Relaxed structures: R-3 SbI3(01-12) on F-43m InP(111)B

2 cells of SbI3(01-12) on 8 of InP(111)B, with [01-1-1] along [10-1]; the film is strained by +2.3% and −3.0% in the plane and +0.4% along its normal. The learned potential PET-MAD placed the film on the substrate, for up to three pairs of terminations. DFT then relaxed up to 6 Å on each side of the interface, with the rest of the substrate held and the rest of the film rigid, and the same atoms of each slab alone.

The interface (48 I, 56 In, 56 P and 16 Sb atoms), relaxed in r2SCAN+rVV10:
176
Lattice="8.3241 0 0 0 14.4177 0 0 0 57.6" pbc="T T F"
In 4.173 2.575 6.872
In 2.248 5.921 6.87
In 6.102 5.916 6.871
In 0.011 9.783 6.872
In 1.94 13.124 6.871
In 6.41 13.13 6.87
P 0.015 0.289 6.987
P 1.844 3.461 6.983
P 6.506 3.456 6.986
P 4.177 7.498 6.987
P 2.344 10.665 6.986
P 6.006 10.67 6.983
P 0.013 7.205 7.055
P 4.175 14.414 7.055
In 0.009 0.018 9.575
In 2.071 3.595 9.572
In 6.266 3.595 9.575
In 4.171 7.227 9.575
In 2.104 10.803 9.575
In 6.234 10.804 9.572
In 4.172 -0.001 9.665
In 0.01 7.208 9.665
P 4.169 4.805 10.444
P 0.007 12.014 10.444
P 2.083 1.206 10.463
P 6.259 1.204 10.463
P 0.007 4.796 10.463
P 2.097 8.413 10.463
P 6.245 8.415 10.463
P 4.169 12.005 10.463
In 2.081 1.202 13.003
In 6.243 1.202 13.003
In 0 4.806 13.003
In 4.162 4.806 13.003
In 2.081 8.41 13.003
In 6.243 8.41 13.003
In 0 12.015 13.003
In 4.162 12.015 13.003
P 0 2.403 13.853
P 4.162 2.403 13.853
P 2.081 6.007 13.853
P 6.243 6.007 13.853
P 0 9.612 13.853
P 4.162 9.612 13.853
P 2.081 13.216 13.853
P 6.243 13.216 13.853
In 0 2.403 16.402
In 4.162 2.403 16.402
In 2.081 6.007 16.402
In 6.243 6.007 16.402
In 0 9.612 16.402
In 4.162 9.612 16.402
In 2.081 13.216 16.402
In 6.243 13.216 16.402
P 0 0 17.251
P 4.162 0 17.251
P 2.081 3.604 17.251
P 6.243 3.604 17.251
P 0 7.209 17.251
P 4.162 7.209 17.251
P 2.081 10.813 17.251
P 6.243 10.813 17.251
In 0 0 19.8
In 4.162 0 19.8
In 2.081 3.604 19.8
In 6.243 3.604 19.8
In 0 7.209 19.8
In 4.162 7.209 19.8
In 2.081 10.813 19.8
In 6.243 10.813 19.8
P 2.081 1.202 20.649
P 6.243 1.202 20.649
P 0 4.806 20.649
P 4.162 4.806 20.649
P 2.081 8.41 20.649
P 6.243 8.41 20.649
P 0 12.015 20.649
P 4.162 12.015 20.649
In 2.081 1.202 23.198
In 6.243 1.202 23.198
In 0 4.806 23.198
In 4.162 4.806 23.198
In 2.081 8.41 23.198
In 6.243 8.41 23.198
In 0 12.015 23.198
In 4.162 12.015 23.198
P 2.084 13.217 23.907
P 0 2.379 23.978
P 2.07 6.005 24.019
P 4.171 2.415 24.128
P 6.252 6.01 24.058
P 0.002 9.608 24.141
P 4.144 9.626 24.1
P 6.243 13.216 24.057
In 2.009 13.226 26.384
In 0.025 2.25 26.489
In 1.942 5.925 26.554
In 6.367 5.953 26.617
In 6.387 13.084 26.614
In 4.232 2.525 26.739
In 4.189 9.768 26.682
In 8.226 9.656 26.758
P 4.125 7.202 27.159
P 4.195 14.409 27.167
P 2.009 3.553 27.493
P 6.426 3.6 27.58
P 2.007 10.981 27.595
P 0.073 14.3 27.592
P 0.019 7.209 27.691
P 6.192 10.843 27.752
In 0.129 3.884 29.313
I 4.033 7.025 29.609
Sb 1.059 12.405 29.649
I 3.797 14.194 29.599
Sb 0.643 6.442 30.271
I 0.102 9.704 30.561
In 5.188 10.597 30.615
I 8.102 1.673 30.896
I 6.767 6.029 32.037
I 6.773 12.923 32.017
I 2.633 4.611 32.329
I 2.639 12.184 32.426
Sb 0.235 3.321 33.522
Sb 0.207 10.613 33.514
I 1.701 8.321 34.127
I 5.814 9.488 34.199
I 5.721 2.341 34.285
I 1.58 1.109 34.435
I 0.419 4.746 36.143
I 4.519 6.008 36.094
I 0.419 11.955 36.143
I 4.519 13.217 36.094
Sb 6.108 3.574 37.009
Sb 6.108 10.783 37.009
I 3.414 2.384 37.864
I 3.414 9.593 37.864
I 7.573 1.159 37.98
I 7.573 8.368 37.98
Sb 4.878 7.176 38.835
Sb 4.878 14.385 38.835
I 2.251 5.988 39.705
I 2.251 13.197 39.705
I 6.469 4.741 39.751
I 6.469 11.95 39.751
I 5.271 1.141 41.634
I 1.047 2.404 41.585
I 5.271 8.35 41.634
I 1.047 9.613 41.585
Sb 2.636 7.178 42.5
Sb 2.636 14.387 42.5
I 8.266 5.989 43.355
I 8.266 13.198 43.355
I 4.101 4.764 43.471
I 4.101 11.973 43.471
Sb 1.406 3.572 44.326
Sb 1.406 10.781 44.326
I 2.997 1.137 45.242
I 7.103 2.384 45.196
I 2.997 8.346 45.242
I 7.103 9.592 45.196
I 1.767 4.774 47.101
I 5.831 6.026 47.103
I 1.767 11.983 47.101
I 5.831 13.235 47.103
Sb 7.597 3.402 48.063
Sb 7.597 10.611 48.063
I 4.761 2.364 48.797
I 4.761 9.573 48.797
I 0.697 1.121 48.895
I 0.697 8.329 48.895
Sb 5.951 7.024 49.715
Sb 5.951 14.233 49.715
I 3.57 6.003 50.66
I 3.57 13.212 50.66
I 7.795 4.655 50.751
I 7.795 11.864 50.751

The strained slab of R-3 SbI3(01-12) alone (48 I and 16 Sb atoms), relaxed in r2SCAN+rVV10:
64
Lattice="8.3241 0 0 0 14.4177 0 0 0 33.6" pbc="T T F"
I 8.006 2.481 6.72
I 8.006 9.69 6.72
I 3.909 1.138 6.797
I 3.909 8.346 6.8
Sb 1.534 0.114 7.752
Sb 1.534 7.322 7.752
I 6.792 6.018 8.573
I 6.793 13.227 8.573
I 2.722 4.775 8.665
I 2.722 11.984 8.665
Sb 8.211 3.734 9.403
Sb 8.211 10.942 9.403
I 1.661 1.114 10.363
I 5.717 2.371 10.366
I 1.662 8.323 10.363
I 5.717 9.579 10.366
I 4.492 6.01 12.223
I 4.492 13.219 12.223
I 0.392 4.747 12.273
I 0.392 11.956 12.273
Sb 6.08 3.575 13.139
Sb 6.08 10.784 13.139
I 3.386 2.386 13.993
I 3.386 9.595 13.993
I 7.546 1.161 14.109
I 7.546 8.37 14.109
Sb 4.851 7.178 14.964
Sb 4.851 14.387 14.964
I 2.223 5.989 15.834
I 2.223 13.198 15.834
I 6.441 4.743 15.881
I 6.441 11.952 15.881
I 1.02 2.406 17.715
I 1.02 9.614 17.715
I 5.244 1.143 17.764
I 5.244 8.352 17.764
Sb 2.608 7.18 18.63
Sb 2.608 14.389 18.63
I 8.239 5.99 19.484
I 8.239 13.199 19.484
I 4.074 4.765 19.6
I 4.074 11.974 19.6
Sb 1.379 3.574 20.456
Sb 1.379 10.782 20.456
I 7.075 2.385 21.326
I 7.075 9.594 21.326
I 2.969 1.138 21.372
I 2.969 8.347 21.372
I 1.74 4.776 23.23
I 5.803 6.028 23.232
I 1.74 11.985 23.23
I 5.803 13.237 23.232
Sb 7.57 3.404 24.192
Sb 7.57 10.612 24.192
I 4.734 2.366 24.926
I 4.734 9.575 24.926
I 0.669 1.122 25.025
I 0.669 8.331 25.025
Sb 5.923 7.026 25.844
Sb 5.923 14.235 25.844
I 3.543 6.004 26.79
I 3.543 13.213 26.79
I 7.767 4.657 26.88
I 7.767 11.866 26.88
